Relaxed surfaces of CaPd4Si2 (P42/mnm)

Miller indices refer to the conventional cell with roughly a = 7.8 Å, c = 3.8 Å. A slab's termination, or an adsorbate's site, needn't be the most stable one. Unless it was free, the lattice is the bulk crystal's, which may come from another functional.

A (211) slab with N added as an adsorbate (6 Ca, 1 N, 24 Pd and 12 Si atoms), relaxed in RPBE with the first 22 atoms held:
43
Lattice="8.8124 0 0 -3.2379 10.4869 0 0 0 21.8905" pbc="T T F"
Pd 2.587 9.711 6.379
Si 4.731 1.33 6.621
Si 0.338 1.316 6.683
Pd 4.231 7.313 6.75
Pd 2.544 2.354 6.946
Ca 5.49 4.446 6.984
Ca -0.49 9.627 6.973
Pd 0.027 3.62 7.217
Pd 2.385 5.27 7.307
Pd -0.239 6.521 7.367
Si 1.933 7.685 7.55
Pd 6.898 1.634 7.565
Si 6.37 7.446 7.758
Pd 5.287 9.77 7.824
Pd 4.253 1.466 9.005
Si 3.086 3.695 9.007
Si 7.468 3.448 9.192
Pd 2.665 9.524 9.182
Pd -1.776 5.829 9.583
Ca 1.168 1.42 9.695
Pd 0.872 4.618 9.657
Ca 3.956 6.663 9.695
Pd -1.78 8.71 9.733
Pd 0.872 7.501 9.814
Pd 5.266 3.804 10.197
Si 0.431 9.886 10.19
Pd 6.865 1.385 10.355
Si 4.826 9.646 10.403
Pd 2.702 3.639 11.5
Si 1.519 5.878 11.629
Pd 4.228 1.238 11.821
Si 5.998 5.634 11.851
Pd -0.665 6.823 12.03
Pd 5.51 8.042 12.077
Pd -0.96 9.758 12.153
Ca 2.435 8.913 12.4
Pd 8.493 0.468 12.463
Si 6.375 1.579 12.684
Pd 3.66 6.053 12.652
Si 2.129 1.604 12.866
Ca -0.314 3.717 12.854
Pd 5.281 3.652 13.016
N 0.783 1.956 13.765

A (211) slab with N added as an adsorbate (6 Ca, 1 N, 24 Pd and 12 Si atoms), relaxed in RPBE with the first 22 atoms held:
43
Lattice="8.8124 0 0 -3.2379 10.4869 0 0 0 21.8905" pbc="T T F"
Pd 2.587 9.711 6.379
Si 4.731 1.33 6.621
Si 0.338 1.316 6.683
Pd 4.231 7.313 6.75
Pd 2.544 2.354 6.946
Ca 5.49 4.446 6.984
Ca -0.49 9.627 6.973
Pd 0.027 3.62 7.217
Pd 2.385 5.27 7.307
Pd -0.239 6.521 7.367
Si 1.933 7.685 7.55
Pd 6.898 1.634 7.565
Si 6.37 7.446 7.758
Pd 5.287 9.77 7.824
Pd 4.253 1.466 9.005
Si 3.086 3.695 9.007
Si 7.468 3.448 9.192
Pd 2.665 9.524 9.182
Pd -1.776 5.829 9.583
Ca 1.168 1.42 9.695
Pd 0.872 4.618 9.657
Ca 3.956 6.663 9.695
Pd -1.76 8.711 9.723
Pd 0.887 7.482 9.814
Pd 5.248 3.816 10.187
Si 0.439 9.858 10.159
Pd 6.895 1.38 10.36
Si 4.835 9.622 10.375
Pd 2.685 3.54 11.463
Si 1.57 5.855 11.613
Pd 4.308 1.143 11.794
Si 5.959 5.607 11.846
Pd -0.647 6.732 12.019
Pd 5.522 8.013 12.06
Pd -0.836 9.519 12.192
Pd 8.626 0.43 12.375
Ca 2.464 8.852 12.401
Ca -0.424 3.743 12.518
Si 6.463 1.472 12.72
Pd 3.676 6.007 12.666
N 1.251 2.331 12.885
Pd 5.306 3.545 12.977
Si 2.36 1.13 13.151

A (211) slab (6 Ca, 24 Pd and 12 Si atoms), relaxed in RPBE with the first 22 atoms held:
42
Lattice="8.8124 0 0 -3.2379 10.4869 0 0 0 21.8905" pbc="T T F"
Pd 2.587 9.711 6.379
Si 4.731 1.33 6.621
Si 0.338 1.316 6.683
Pd 4.231 7.313 6.75
Pd 2.544 2.354 6.946
Ca 5.49 4.446 6.984
Ca -0.49 9.627 6.973
Pd 0.027 3.62 7.217
Pd 2.385 5.27 7.307
Pd -0.239 6.521 7.367
Si 1.933 7.685 7.55
Pd 6.898 1.634 7.565
Si 6.37 7.446 7.758
Pd 5.287 9.77 7.824
Pd 4.253 1.466 9.005
Si 3.086 3.695 9.007
Si 7.468 3.448 9.192
Pd 2.665 9.524 9.182
Pd -1.776 5.829 9.583
Ca 1.168 1.42 9.695
Pd 0.872 4.618 9.657
Ca 3.956 6.663 9.695
Pd -1.778 8.706 9.735
Pd 0.879 7.5 9.814
Pd 5.249 3.801 10.21
Si 0.44 9.881 10.198
Pd 6.888 1.374 10.386
Si 4.825 9.633 10.383
Pd 2.627 3.564 11.564
Si 1.542 5.884 11.631
Pd 4.245 1.212 11.823
Si 5.973 5.647 11.841
Pd -0.663 6.81 12.028
Pd 5.521 8.057 12.087
Pd -0.935 9.713 12.17
Pd 8.594 0.484 12.448
Ca -0.412 3.705 12.419
Ca 2.418 8.887 12.409
Si 1.991 1.531 12.705
Pd 3.674 6.017 12.653
Si 6.41 1.52 12.766
Pd 5.31 3.624 13.018
